Relaxed structures from a DFT study of these cases:
- Mo(CO)6 adsorbed on a full inhibitor layer of trichloro(propyl)silane (bound by Si(nPr)Cl3 + H* → SiC3H7Cl2* + HCl; 2.7 per nm²) on amorphous Al2O3 with 7.2 OH per nm²
- the reaction Mo(CO)6 → Mo(CO)5* + CO at a full inhibitor layer of trichloro(propyl)silane (bound by Si(nPr)Cl3 + H* → SiC3H7Cl2* + HCl; 2.7 per nm²) on amorphous Al2O3 with 7.2 OH per nm²
- Mo(CO)6 adsorbed on a full inhibitor layer of trichloro(propyl)silane (bound by Si(nPr)Cl3 + H* → SiC3H7Cl2* + HCl; 2.7 per nm²), less one molecule per cell, on amorphous Al2O3 with 7.2 OH per nm²
- the reaction Mo(CO)6 → Mo(CO)5* + CO at a full inhibitor layer of trichloro(propyl)silane (bound by Si(nPr)Cl3 + H* → SiC3H7Cl2* + HCl; 2.7 per nm²), less one molecule per cell, on amorphous Al2O3 with 7.2 OH per nm²

They can include metastable forms and reference structures, such as a clean host or a free molecule. Learned potentials proposed many of the starting structures, and made any amorphous part.

A slab (Al36C15Cl6H32MoO67Si3), relaxed in r2SCAN+rVV10 with the first 52 atoms held:
160
Lattice="10.3634 0 0 -0.0736 10.699 0 0 0 32.5" pbc="T T F"
H 0.559 4.656 6
H 9.607 0.713 6.199
H 5.632 10.403 6.731
O 0.467 5.129 6.829
O 9.748 10.666 6.761
H 9.216 6.821 7.071
O 5.081 10.394 7.52
H 5.85 3.325 7.611
H 1.074 0.032 7.696
O 8.667 6.339 7.703
O 9.895 2.857 7.856
O 7.309 9.059 7.923
O 7.394 1.112 8.008
O 5.21 2.731 8.013
O 2.407 3.369 8.13
Al 9.449 4.684 8.081
Al 1.776 5.05 8.104
O 2.843 6.349 8.106
Al 8.641 10.293 8.097
O 1.708 0.529 8.281
Al 1.059 2.227 8.485
Al 5.694 1.061 8.626
O 7.882 4.029 8.639
O 9.609 8.793 8.656
Al 8.473 2.212 8.85
Al 5.698 9.097 8.78
Al 8.071 7.672 8.858
O 3.776 9.044 9.201
Al 3.864 3.176 9.336
O 0.419 4.942 9.326
O 9.387 0.712 9.424
Al 3.141 7.388 9.432
O 4.031 1.361 9.509
O 6.329 7.542 9.528
Al 2.936 10.63 9.5
O 5.972 10.427 9.972
Al 6.879 4.149 10.114
O 0.801 2.328 10.245
O 5.134 4.168 10.174
Al 10.305 8.272 10.16
O 1.593 7.613 10.329
O 9.011 7.104 10.36
O 7.605 2.534 10.503
O 2.728 4.054 10.619
Al 0.226 0.58 10.739
O 4.096 6.629 10.674
Al 0.954 4.024 10.781
O 1.936 10.629 10.955
O 7.274 5.504 11.122
Al 5.875 6.843 11.183
O 9.971 9.604 11.252
Al 4.009 4.947 11.604
Al 5.884 10.121 11.639
Al 8.89 5.924 11.703
O 10.067 4.553 11.956
Al 8.009 1.814 12.09
Al 1.996 7.286 12.081
O 9.73 1.307 12.209
O 6.378 8.454 12.188
O 4.383 10.535 12.501
O 6.88 0.549 12.58
O 2.472 5.659 12.557
O 5.237 5.971 12.616
O 0.292 7.455 12.689
Al 2.544 10.399 12.693
O 4.503 3.589 12.792
Al 10.093 9.151 12.904
O 2.754 8.537 13.074
O 7.612 3.111 13.181
O 2.296 1.44 13.292
O 8.631 5.938 13.509
O 0.888 10.237 13.537
Al 0.373 1.22 13.727
Al 3.507 2.547 13.786
Al 6.014 3.338 13.8
Al 9.709 4.358 13.83
Al 7.08 8.522 13.863
Al 5.343 0.231 14.036
O 8.83 8.629 13.983
Al 2.259 5.418 14.295
Al 5.154 6.151 14.322
O 0.206 2.883 14.371
O 5.059 1.907 14.491
O 0.557 5.534 14.541
Al 9.973 7.062 14.462
O 2.577 3.735 14.732
H 1.629 3.354 14.801
O 3.512 6.567 14.845
O 6.515 7.154 14.78
O 6.6 9.992 14.788
O 6.045 4.721 14.917
Al 2.866 8.332 14.94
O 3.827 10.014 14.913
O 9.405 0.831 14.959
Al 7.651 5.627 15.095
O 1.027 8.051 15.224
O 8.655 4.166 15.351
Al 7.979 10.696 15.698
Al 9.236 2.524 15.757
H 3.788 10.278 15.846
O 8.859 6.761 15.942
H 0.893 8.267 16.159
O 7.629 1.643 16.323
H 8.485 7.583 16.298
O 3.101 8.383 16.723
O 8.317 9.501 16.924
H 7.023 1.945 17.002
Cl 2.78 1.814 17.177
O 10.193 2.557 17.211
Cl 1.709 4.856 17.769
Cl 5.374 6.704 17.856
Si 1.161 2.856 18.003
Si 4.026 8.293 17.996
Cl 0.632 9.963 18.061
Cl 5.195 10.023 18.069
H 9.525 7.097 18.423
Si 9.02 9.435 18.36
O 6.936 3.733 18.47
C 9.016 7.76 19.135
H 7.983 7.397 19.201
C 6.664 3.775 19.58
H 2.502 7.282 19.578
C 3.187 8.138 19.632
Cl 8.322 0.145 19.658
C 1.054 2.455 19.812
H 2.562 9.028 19.754
H 2.311 0.708 19.943
H 0.127 1.886 19.934
H 3.159 2.195 20.235
H 0.452 5.849 20.21
H 0.909 3.399 20.349
C 2.217 1.679 20.435
C 9.707 7.686 20.503
H 0.264 8.28 20.494
H 4.709 7.073 20.71
H 9.177 5.602 20.8
C 4.134 7.994 20.824
H 4.863 8.809 20.819
O 3.201 4.791 20.92
C 10.053 6.251 20.882
C 4.254 4.402 21.125
H 9.06 8.136 21.259
O 5.343 0.663 21.353
C 5.62 1.768 21.395
Mo 6.152 3.748 21.572
C 2.028 1.485 21.933
C 6.702 5.698 21.908
H 0.068 6.181 21.905
H 1.1 0.944 22.136
C 8.058 3.161 22.07
O 6.995 6.773 22.16
H 2.665 7.165 22.188
C 3.389 7.983 22.152
H 2.839 8.917 22.294
H 2.85 0.918 22.373
H 1.96 2.446 22.45
O 9.113 2.847 22.37
H 4.075 7.869 22.994
C 5.592 3.625 23.542
O 5.27 3.545 24.634

A slab (Al36C15Cl6H32MoO67Si3), relaxed in r2SCAN+rVV10 with the first 52 atoms held:
160
Lattice="10.3634 0 0 -0.0736 10.699 0 0 0 32.5" pbc="T T F"
H 0.559 4.656 6
H 9.607 0.713 6.199
H 5.632 10.403 6.731
O 0.467 5.129 6.829
O 9.748 10.666 6.761
H 9.216 6.821 7.071
O 5.081 10.394 7.52
H 5.85 3.325 7.611
H 1.074 0.032 7.696
O 8.667 6.339 7.703
O 9.895 2.857 7.856
O 7.309 9.059 7.923
O 7.394 1.112 8.008
O 5.21 2.731 8.013
O 2.407 3.369 8.13
Al 9.449 4.684 8.081
Al 1.776 5.05 8.104
O 2.843 6.349 8.106
Al 8.641 10.293 8.097
O 1.708 0.529 8.281
Al 1.059 2.227 8.485
Al 5.694 1.061 8.626
O 7.882 4.029 8.639
O 9.609 8.793 8.656
Al 8.473 2.212 8.85
Al 5.698 9.097 8.78
Al 8.071 7.672 8.858
O 3.776 9.044 9.201
Al 3.864 3.176 9.336
O 0.419 4.942 9.326
O 9.387 0.712 9.424
Al 3.141 7.388 9.432
O 4.031 1.361 9.509
O 6.329 7.542 9.528
Al 2.936 10.63 9.5
O 5.972 10.427 9.972
Al 6.879 4.149 10.114
O 0.801 2.328 10.245
O 5.134 4.168 10.174
Al 10.305 8.272 10.16
O 1.593 7.613 10.329
O 9.011 7.104 10.36
O 7.605 2.534 10.503
O 2.728 4.054 10.619
Al 0.226 0.58 10.739
O 4.096 6.629 10.674
Al 0.954 4.024 10.781
O 1.936 10.629 10.955
O 7.274 5.504 11.122
Al 5.875 6.843 11.183
O 9.971 9.604 11.252
Al 4.009 4.947 11.604
Al 5.881 10.122 11.64
Al 8.889 5.925 11.701
O 10.063 4.553 11.949
Al 8.008 1.814 12.09
Al 2.001 7.279 12.085
O 9.728 1.307 12.205
O 6.378 8.457 12.189
O 4.382 10.536 12.507
O 6.876 0.551 12.581
O 2.477 5.65 12.565
O 5.239 5.972 12.615
O 0.296 7.456 12.686
Al 2.543 10.395 12.692
O 4.499 3.593 12.8
Al 10.096 9.15 12.902
O 2.757 8.535 13.077
O 7.611 3.109 13.182
O 2.299 1.438 13.299
O 8.632 5.943 13.504
O 0.889 10.239 13.535
Al 0.373 1.224 13.72
Al 3.508 2.547 13.791
Al 6.015 3.339 13.805
Al 9.708 4.36 13.82
Al 7.086 8.528 13.863
Al 5.347 0.232 14.041
O 8.835 8.631 13.981
Al 2.265 5.4 14.308
Al 5.158 6.152 14.322
O 0.209 2.889 14.357
O 5.058 1.907 14.497
O 0.561 5.531 14.52
Al 9.984 7.061 14.459
H 1.629 3.342 14.829
O 2.583 3.713 14.779
O 3.515 6.557 14.844
O 6.518 7.159 14.777
O 6.61 10 14.791
O 6.053 4.725 14.915
Al 2.874 8.322 14.946
O 3.846 10.005 14.929
O 9.413 0.843 14.954
Al 7.656 5.637 15.089
O 1.04 8.042 15.228
O 8.658 4.174 15.346
Al 8.065 0.011 15.695
Al 9.244 2.534 15.752
O 8.868 6.766 15.939
H 3.842 10.223 15.874
H 0.892 8.231 16.17
O 7.636 1.653 16.326
H 8.507 7.596 16.29
O 3.141 8.373 16.727
O 8.36 9.518 16.906
H 7.055 1.921 17.043
O 10.22 2.596 17.187
Cl 1.441 5.17 17.596
Cl 5.325 6.542 17.778
Cl 2.687 2.153 18.046
Si 4.048 8.172 18.001
Si 0.914 3.233 18.171
Cl 0.662 9.436 18.188
Cl 5.274 9.874 18.161
Si 8.973 9.429 18.381
H 8.592 7.062 18.666
O 6.124 2.588 18.882
C 8.418 7.936 19.307
H 7.33 8.028 19.403
Cl 8.635 0.429 19.475
H 2.424 7.284 19.594
C 3.246 8.006 19.658
H 9.566 3.38 19.812
C 0.294 3.337 19.92
H 2.79 8.978 19.876
C 6 2.318 19.987
H 2.885 4.419 20.216
H 0.564 5.445 20.257
H 0.506 2.382 20.413
H 10.114 7.49 20.564
H 5.179 8.146 20.623
H 4.457 6.562 20.702
C 9.049 7.712 20.684
C 0.781 4.508 20.776
C 4.229 7.627 20.771
H 8.388 5.653 20.857
C 2.261 4.445 21.114
O 2.79 0.863 21.328
H 8.994 8.629 21.276
C 8.354 6.582 21.434
C 3.828 1.274 21.561
H 7.303 6.827 21.607
H 2.481 3.551 21.701
H 0.204 4.529 21.704
H 2.565 5.308 21.706
C 6.299 10.648 21.84
O 6.679 9.572 21.876
Mo 5.748 1.896 21.985
C 3.696 7.964 22.158
H 2.74 7.469 22.346
H 3.526 9.038 22.256
C 7.7 2.384 22.374
C 5.277 3.858 22.366
H 8.822 6.393 22.402
O 8.793 2.63 22.597
O 5.101 4.946 22.664
H 4.395 7.657 22.938
C 5.415 1.533 23.975
O 5.213 1.342 25.082

A slab (Al36C15Cl6H32MoO67Si3), relaxed in r2SCAN+rVV10 with the first 52 atoms held:
160
Lattice="10.3634 0 0 -0.0736 10.699 0 0 0 32.5" pbc="T T F"
H 0.559 4.656 6
H 9.607 0.713 6.199
H 5.632 10.403 6.731
O 0.467 5.129 6.829
O 9.748 10.666 6.761
H 9.216 6.821 7.071
O 5.081 10.394 7.52
H 5.85 3.325 7.611
H 1.074 0.032 7.696
O 8.667 6.339 7.703
O 9.895 2.857 7.856
O 7.309 9.059 7.923
O 7.394 1.112 8.008
O 5.21 2.731 8.013
O 2.407 3.369 8.13
Al 9.449 4.684 8.081
Al 1.776 5.05 8.104
O 2.843 6.349 8.106
Al 8.641 10.293 8.097
O 1.708 0.529 8.281
Al 1.059 2.227 8.485
Al 5.694 1.061 8.626
O 7.882 4.029 8.639
O 9.609 8.793 8.656
Al 8.473 2.212 8.85
Al 5.698 9.097 8.78
Al 8.071 7.672 8.858
O 3.776 9.044 9.201
Al 3.864 3.176 9.336
O 0.419 4.942 9.326
O 9.387 0.712 9.424
Al 3.141 7.388 9.432
O 4.031 1.361 9.509
O 6.329 7.542 9.528
Al 2.936 10.63 9.5
O 5.972 10.427 9.972
Al 6.879 4.149 10.114
O 0.801 2.328 10.245
O 5.134 4.168 10.174
Al 10.305 8.272 10.16
O 1.593 7.613 10.329
O 9.011 7.104 10.36
O 7.605 2.534 10.503
O 2.728 4.054 10.619
Al 0.226 0.58 10.739
O 4.096 6.629 10.674
Al 0.954 4.024 10.781
O 1.936 10.629 10.955
O 7.274 5.504 11.122
Al 5.875 6.843 11.183
O 9.971 9.604 11.252
Al 4.009 4.947 11.604
Al 5.881 10.122 11.641
Al 8.889 5.925 11.702
O 10.064 4.553 11.952
Al 8.008 1.814 12.09
Al 1.999 7.282 12.084
O 9.728 1.309 12.204
O 6.376 8.456 12.188
O 4.38 10.536 12.505
O 6.876 0.551 12.581
O 2.473 5.652 12.559
O 5.239 5.97 12.614
O 0.295 7.458 12.688
Al 2.541 10.396 12.694
O 4.498 3.594 12.801
Al 10.094 9.151 12.903
O 2.759 8.534 13.077
O 7.61 3.108 13.183
O 2.296 1.441 13.297
O 8.633 5.943 13.506
O 0.887 10.239 13.536
Al 0.371 1.224 13.721
Al 3.505 2.549 13.791
Al 6.014 3.336 13.806
Al 9.709 4.361 13.825
Al 7.082 8.523 13.862
Al 5.338 0.232 14.04
O 8.831 8.633 13.982
Al 2.262 5.403 14.299
Al 5.159 6.146 14.32
O 0.205 2.887 14.365
O 5.054 1.907 14.496
O 0.561 5.534 14.525
Al 9.982 7.064 14.462
H 1.629 3.345 14.826
O 2.579 3.72 14.769
O 3.515 6.551 14.839
O 6.515 7.156 14.778
O 6.596 9.993 14.788
O 9.402 0.841 14.945
O 6.053 4.722 14.916
Al 2.881 8.318 14.944
O 3.83 10.014 14.927
Al 7.655 5.636 15.093
O 1.044 8.045 15.227
O 8.659 4.176 15.35
Al 8.05 0.013 15.682
Al 9.23 2.529 15.749
O 8.866 6.769 15.94
H 3.817 10.236 15.871
H 0.892 8.284 16.155
O 7.615 1.656 16.303
H 8.499 7.594 16.299
O 3.171 8.356 16.717
O 8.339 9.53 16.907
H 7.032 1.922 17.019
O 10.182 2.559 17.205
Cl 2.772 2.16 17.713
Cl 1.349 5.137 17.658
Cl 5.368 6.559 17.837
Si 4.029 8.145 18.023
Cl 0.719 9.835 17.967
Si 0.974 3.136 18.111
Si 9.073 9.518 18.328
Cl 5.218 9.852 18.277
H 9.095 7.122 18.594
O 6.053 2.48 18.782
C 8.815 7.95 19.259
H 2.473 6.984 19.435
H 7.733 7.859 19.422
Cl 8.591 0.432 19.485
C 3.081 7.884 19.585
H 2.381 8.72 19.665
C 5.878 2.17 19.87
C 0.655 3.04 19.929
H 9.997 3.403 20.099
H 0.641 1.977 20.196
H 0.281 7.898 20.4
H 2.666 3.473 20.565
H 1.613 4.865 20.56
C 9.569 7.834 20.586
H 9.519 5.671 20.681
C 1.648 3.8 20.808
H 4.606 6.945 20.798
C 3.899 7.776 20.869
O 2.7 0.469 20.972
H 4.5 8.68 20.983
H 9.314 8.68 21.231
C 3.686 0.952 21.282
C 9.254 6.528 21.305
H 8.188 6.458 21.535
Mo 5.516 1.728 21.842
O 6.759 9.513 21.83
C 6.265 10.541 21.773
H 2.415 6.688 22.016
C 4.878 3.658 22.093
C 3.013 7.599 22.096
H 9.808 6.445 22.243
H 2.323 8.44 22.201
C 7.387 2.384 22.347
C 1.377 3.612 22.295
O 4.612 4.753 22.281
H 1.427 2.557 22.575
O 8.441 2.731 22.617
H 0.378 3.966 22.55
H 2.093 4.162 22.908
H 3.606 7.527 23.01
C 5.038 1.393 23.812
O 4.745 1.226 24.902

A slab (Al36C9Cl6H32O61Si3), relaxed in r2SCAN+rVV10 with the first 52 atoms held:
147
Lattice="10.3634 0 0 -0.0736 10.699 0 0 0 30" pbc="T T F"
H 0.559 4.656 6
H 9.607 0.713 6.199
H 5.632 10.403 6.731
O 0.467 5.129 6.829
O 9.748 10.666 6.761
H 9.216 6.821 7.071
O 5.081 10.394 7.52
H 5.85 3.325 7.611
H 1.074 0.032 7.696
O 8.667 6.339 7.703
O 9.895 2.857 7.856
O 7.309 9.059 7.923
O 7.394 1.112 8.008
O 5.21 2.731 8.013
O 2.407 3.369 8.13
Al 9.449 4.684 8.081
Al 1.776 5.05 8.104
O 2.843 6.349 8.106
Al 8.641 10.293 8.097
O 1.708 0.529 8.281
Al 1.059 2.227 8.485
Al 5.694 1.061 8.626
O 7.882 4.029 8.639
O 9.609 8.793 8.656
Al 8.473 2.212 8.85
Al 5.698 9.097 8.78
Al 8.071 7.672 8.858
O 3.776 9.044 9.201
Al 3.864 3.176 9.336
O 0.419 4.942 9.326
O 9.387 0.712 9.424
Al 3.141 7.388 9.432
O 4.031 1.361 9.509
O 6.329 7.542 9.528
Al 2.936 10.63 9.5
O 5.972 10.427 9.972
Al 6.879 4.149 10.114
O 0.801 2.328 10.245
O 5.134 4.168 10.174
Al 10.305 8.272 10.16
O 1.593 7.613 10.329
O 9.011 7.104 10.36
O 7.605 2.534 10.503
O 2.728 4.054 10.619
Al 0.226 0.58 10.739
O 4.096 6.629 10.674
Al 0.954 4.024 10.781
O 1.936 10.629 10.955
O 7.274 5.504 11.122
Al 5.875 6.843 11.183
O 9.971 9.604 11.252
Al 4.009 4.947 11.604
Al 5.883 10.123 11.642
Al 8.889 5.924 11.703
O 10.066 4.553 11.954
Al 8.01 1.814 12.09
Al 1.998 7.284 12.083
O 9.731 1.311 12.204
O 6.376 8.455 12.187
O 4.383 10.534 12.51
O 6.882 0.548 12.581
O 2.472 5.655 12.556
O 5.237 5.971 12.616
O 0.293 7.457 12.69
Al 2.542 10.397 12.693
O 4.503 3.589 12.794
Al 10.093 9.151 12.904
O 2.754 8.537 13.077
O 7.615 3.11 13.182
O 2.299 1.439 13.295
O 8.632 5.939 13.508
O 0.887 10.24 13.535
Al 0.374 1.224 13.719
Al 3.509 2.547 13.788
Al 6.016 3.336 13.801
Al 9.708 4.359 13.827
Al 7.081 8.522 13.861
Al 5.338 0.228 14.048
O 8.83 8.633 13.983
Al 2.26 5.409 14.296
Al 5.156 6.148 14.323
O 0.209 2.886 14.368
O 5.059 1.906 14.494
O 0.559 5.534 14.532
Al 9.977 7.063 14.464
O 2.58 3.727 14.747
H 1.63 3.349 14.808
O 3.511 6.56 14.838
O 6.517 7.153 14.776
O 6.6 9.99 14.792
O 9.4 0.84 14.94
O 6.051 4.72 14.914
Al 2.869 8.324 14.945
O 3.831 10.011 14.931
Al 7.654 5.631 15.094
O 1.03 8.053 15.229
O 8.657 4.167 15.354
Al 7.99 10.693 15.685
Al 9.238 2.523 15.752
O 8.864 6.762 15.942
H 3.802 10.243 15.873
H 0.891 8.267 16.164
O 7.625 1.637 16.319
H 8.502 7.585 16.309
O 3.121 8.366 16.723
O 8.36 9.515 16.912
H 7.051 1.88 17.048
O 10.194 2.531 17.206
Cl 2.804 1.983 17.433
Cl 1.495 5.015 17.683
Cl 5.305 6.509 17.758
Si 1.084 3 18.043
Si 4.005 8.122 18.008
Cl 0.675 9.887 18.114
Cl 5.237 9.786 18.26
Si 9.022 9.5 18.37
H 9.338 7.13 18.586
C 8.858 7.878 19.233
H 7.794 7.613 19.268
H 2.239 7.189 19.36
Cl 8.382 0.335 19.547
C 3.083 7.85 19.589
C 0.914 2.797 19.87
H 2.648 8.817 19.865
H 0.781 1.727 20.066
H 10.33 3.274 20.151
H 2.998 2.867 20.428
H 2.199 4.422 20.477
H 4.297 6.308 20.484
H 10.129 5.77 20.58
C 9.476 7.832 20.634
H 0.133 8.228 20.601
C 2.063 3.361 20.71
C 3.894 7.287 20.758
H 4.759 7.931 20.953
H 8.506 5.986 21.243
C 9.508 6.419 21.204
H 8.913 8.492 21.3
H 2.199 6.498 21.855
C 3.053 7.159 22.023
C 1.82 3.193 22.205
H 9.922 6.407 22.214
H 2.661 8.132 22.332
H 1.698 2.138 22.463
H 0.91 3.715 22.512
H 2.65 3.592 22.792
H 3.636 6.752 22.851

A slab (Al36C15Cl6H32MoO67Si3), relaxed in r2SCAN+rVV10 with the first 52 atoms held:
160
Lattice="10.3634 0 0 -0.0736 10.699 0 0 0 32.5" pbc="T T F"
H 0.559 4.656 6
H 9.607 0.713 6.199
H 5.632 10.403 6.731
O 0.467 5.129 6.829
O 9.748 10.666 6.761
H 9.216 6.821 7.071
O 5.081 10.394 7.52
H 5.85 3.325 7.611
H 1.074 0.032 7.696
O 8.667 6.339 7.703
O 9.895 2.857 7.856
O 7.309 9.059 7.923
O 7.394 1.112 8.008
O 5.21 2.731 8.013
O 2.407 3.369 8.13
Al 9.449 4.684 8.081
Al 1.776 5.05 8.104
O 2.843 6.349 8.106
Al 8.641 10.293 8.097
O 1.708 0.529 8.281
Al 1.059 2.227 8.485
Al 5.694 1.061 8.626
O 7.882 4.029 8.639
O 9.609 8.793 8.656
Al 8.473 2.212 8.85
Al 5.698 9.097 8.78
Al 8.071 7.672 8.858
O 3.776 9.044 9.201
Al 3.864 3.176 9.336
O 0.419 4.942 9.326
O 9.387 0.712 9.424
Al 3.141 7.388 9.432
O 4.031 1.361 9.509
O 6.329 7.542 9.528
Al 2.936 10.63 9.5
O 5.972 10.427 9.972
Al 6.879 4.149 10.114
O 0.801 2.328 10.245
O 5.134 4.168 10.174
Al 10.305 8.272 10.16
O 1.593 7.613 10.329
O 9.011 7.104 10.36
O 7.605 2.534 10.503
O 2.728 4.054 10.619
Al 0.226 0.58 10.739
O 4.096 6.629 10.674
Al 0.954 4.024 10.781
O 1.936 10.629 10.955
O 7.274 5.504 11.122
Al 5.875 6.843 11.183
O 9.971 9.604 11.252
Al 4.009 4.947 11.604
Al 8.883 5.93 11.705
Al 5.908 10.113 11.652
O 10.041 4.519 11.936
Al 8.003 1.812 12.091
Al 1.987 7.265 12.08
O 9.738 1.325 12.189
O 6.375 8.456 12.222
O 4.397 10.528 12.516
O 6.905 0.532 12.612
O 2.462 5.626 12.567
O 5.215 5.99 12.62
O 4.564 3.573 12.713
O 0.281 7.451 12.663
Al 2.575 10.378 12.697
Al 10.097 9.169 12.929
O 7.666 3.163 13.134
O 2.692 8.556 13.068
O 2.351 1.53 13.169
Al 0.579 1.373 13.5
O 8.594 5.929 13.491
O 0.849 10.344 13.576
Al 3.584 2.583 13.733
Al 6.06 3.359 13.768
Al 9.589 4.277 13.782
Al 7.07 8.552 13.936
O 8.818 8.614 13.954
Al 5.327 0.224 14.07
Al 2.22 5.409 14.313
Al 5.123 6.168 14.33
O 0.031 2.728 14.395
Al 9.936 7.002 14.398
O 5.086 1.92 14.452
O 0.51 5.441 14.467
O 2.866 3.818 14.819
O 3.462 6.61 14.812
O 6.487 7.155 14.833
O 6.019 4.726 14.872
O 6.449 9.929 14.911
O 3.654 10.09 14.894
Al 2.798 8.335 14.974
Al 7.607 5.639 15.157
O 0.972 8.019 15.172
O 8.612 4.189 15.321
O 8.469 1.18 15.741
H 2.738 3.539 15.755
H 3.542 10.388 15.809
Al 9.286 2.662 15.855
O 8.873 6.77 15.901
H 0.768 8.197 16.111
Al 7.394 0.009 16.349
H 8.526 7.603 16.252
O 3.017 8.399 16.759
O 6.103 0.877 17.233
O 10.188 2.937 17.29
O 8.005 9.413 17.311
O 7.159 4.62 17.438
Cl 2.737 2.505 17.537
Cl 1.276 5.499 17.523
H 5.424 0.277 17.562
Cl 4.564 5.962 17.731
H 7.251 6.842 18.018
Si 0.988 3.548 18.147
C 7.059 3.648 18.052
Si 3.692 7.81 18.075
Cl 0.291 8.833 18.233
H 8.832 6.248 18.47
Cl 5.339 9.001 18.475
Si 8.614 8.675 18.6
C 8.031 6.926 18.777
C 8.605 1.341 19.059
O 9.715 1.079 19.181
Mo 6.682 2.034 19.172
H 1.94 7.21 19.7
C 2.846 7.814 19.72
C 4.987 2.967 19.758
H 2.525 8.85 19.88
C 0.835 3.489 19.983
H 6.825 5.609 19.965
C 7.447 6.496 20.128
H 10.134 3.332 20.189
H 1.333 2.567 20.303
O 4.164 3.544 20.315
C 5.931 0.595 20.461
H 6.772 7.267 20.502
Cl 8.358 9.479 20.481
H 2.369 4.907 20.55
H 0.747 5.557 20.578
C 7.367 2.837 20.812
C 1.34 4.67 20.812
H 3.99 6.318 20.792
H 9.071 5.293 20.872
C 3.74 7.379 20.889
H 4.687 7.921 20.863
C 8.505 6.174 21.17
H 9.207 7 21.304
O 5.364 10.695 21.3
C 1.525 0.217 21.361
O 7.782 3.223 21.818
H 8.054 5.955 22.138
O 0.795 0.141 22.214
H 2.051 7.231 22.247
C 3.061 7.647 22.226
C 1.236 4.347 22.297
H 2.98 8.721 22.404
H 1.866 3.489 22.545
H 0.208 4.095 22.569
H 1.555 5.184 22.918
H 3.625 7.214 23.054

A slab (Al36C14Cl6H32MoO66Si3), relaxed in r2SCAN+rVV10 with the first 52 atoms held:
158
Lattice="10.3634 0 0 -0.0736 10.699 0 0 0 32.5" pbc="T T F"
H 0.559 4.656 6
H 9.607 0.713 6.199
H 5.632 10.403 6.731
O 0.467 5.129 6.829
O 9.748 10.666 6.761
H 9.216 6.821 7.071
O 5.081 10.394 7.52
H 5.85 3.325 7.611
H 1.074 0.032 7.696
O 8.667 6.339 7.703
O 9.895 2.857 7.856
O 7.309 9.059 7.923
O 7.394 1.112 8.008
O 5.21 2.731 8.013
O 2.407 3.369 8.13
Al 9.449 4.684 8.081
Al 1.776 5.05 8.104
O 2.843 6.349 8.106
Al 8.641 10.293 8.097
O 1.708 0.529 8.281
Al 1.059 2.227 8.485
Al 5.694 1.061 8.626
O 7.882 4.029 8.639
O 9.609 8.793 8.656
Al 8.473 2.212 8.85
Al 5.698 9.097 8.78
Al 8.071 7.672 8.858
O 3.776 9.044 9.201
Al 3.864 3.176 9.336
O 0.419 4.942 9.326
O 9.387 0.712 9.424
Al 3.141 7.388 9.432
O 4.031 1.361 9.509
O 6.329 7.542 9.528
Al 2.936 10.63 9.5
O 5.972 10.427 9.972
Al 6.879 4.149 10.114
O 0.801 2.328 10.245
O 5.134 4.168 10.174
Al 10.305 8.272 10.16
O 1.593 7.613 10.329
O 9.011 7.104 10.36
O 7.605 2.534 10.503
O 2.728 4.054 10.619
Al 0.226 0.58 10.739
O 4.096 6.629 10.674
Al 0.954 4.024 10.781
O 1.936 10.629 10.955
O 7.274 5.504 11.122
Al 5.875 6.843 11.183
O 9.971 9.604 11.252
Al 4.009 4.947 11.604
Al 8.883 5.932 11.707
Al 5.909 10.111 11.652
O 10.042 4.521 11.935
Al 8.003 1.812 12.091
Al 1.986 7.264 12.08
O 9.738 1.324 12.188
O 6.376 8.455 12.224
O 4.397 10.526 12.512
O 6.905 0.532 12.611
O 2.463 5.626 12.569
O 5.215 5.99 12.621
O 4.563 3.573 12.712
O 0.278 7.449 12.661
Al 2.576 10.377 12.697
Al 10.097 9.167 12.929
O 7.665 3.163 13.134
O 2.691 8.554 13.067
O 2.352 1.529 13.168
Al 0.579 1.372 13.497
O 8.593 5.927 13.494
O 0.85 10.344 13.576
Al 3.583 2.583 13.732
Al 6.059 3.36 13.766
Al 9.589 4.278 13.781
Al 7.07 8.551 13.939
O 8.818 8.613 13.956
Al 5.326 0.225 14.065
Al 2.22 5.41 14.315
Al 5.124 6.168 14.33
O 5.086 1.92 14.45
O 0.036 2.73 14.389
Al 9.934 7.001 14.399
O 0.511 5.441 14.469
O 2.867 3.818 14.82
O 3.463 6.61 14.818
O 6.488 7.155 14.838
O 6.017 4.725 14.872
O 6.447 9.932 14.91
O 3.651 10.093 14.887
Al 2.797 8.335 14.974
Al 7.606 5.634 15.167
O 0.972 8.017 15.169
O 8.615 4.185 15.323
O 8.484 1.176 15.735
H 2.748 3.542 15.757
H 3.536 10.395 15.801
Al 9.298 2.66 15.851
O 8.874 6.767 15.905
H 0.763 8.201 16.105
Al 7.394 0.02 16.343
H 8.526 7.599 16.257
O 3.014 8.414 16.759
O 6.114 0.905 17.225
O 10.217 2.932 17.275
O 7.983 9.425 17.317
O 7.151 4.666 17.416
Cl 1.28 5.5 17.531
H 5.429 0.314 17.559
Cl 2.767 2.519 17.551
Cl 4.56 5.998 17.77
C 7.073 3.688 18.025
H 7.227 6.867 18.04
Si 1.003 3.547 18.149
Si 3.678 7.843 18.089
Cl 0.277 8.836 18.192
H 8.811 6.266 18.476
Cl 5.314 9.048 18.501
Si 8.606 8.691 18.601
C 8.016 6.948 18.791
C 8.634 1.36 19.031
Mo 6.714 2.073 19.149
O 9.737 1.077 19.152
C 5.032 3.017 19.748
H 1.909 7.244 19.693
C 2.805 7.863 19.721
H 2.459 8.895 19.856
C 0.839 3.485 19.985
H 6.826 5.632 19.995
C 7.448 6.521 20.149
H 10.133 3.352 20.185
H 1.313 2.555 20.319
O 4.22 3.6 20.316
C 5.975 0.646 20.456
H 2.389 4.896 20.53
H 6.776 7.292 20.53
Cl 8.385 9.505 20.482
H 0.774 5.557 20.563
C 7.409 2.871 20.788
C 1.361 4.668 20.802
H 9.09 5.328 20.867
H 3.94 6.408 20.856
C 3.676 7.467 20.92
H 4.617 8.022 20.907
C 8.521 6.204 21.176
O 5.489 0.058 21.308
H 9.219 7.033 21.303
O 7.815 3.26 21.797
H 8.085 5.977 22.15
H 1.965 7.291 22.246
C 2.952 7.759 22.229
C 1.266 4.365 22.292
H 2.808 8.834 22.355
H 1.879 3.497 22.544
H 0.235 4.139 22.577
H 1.61 5.203 22.898
H 3.517 7.392 23.088
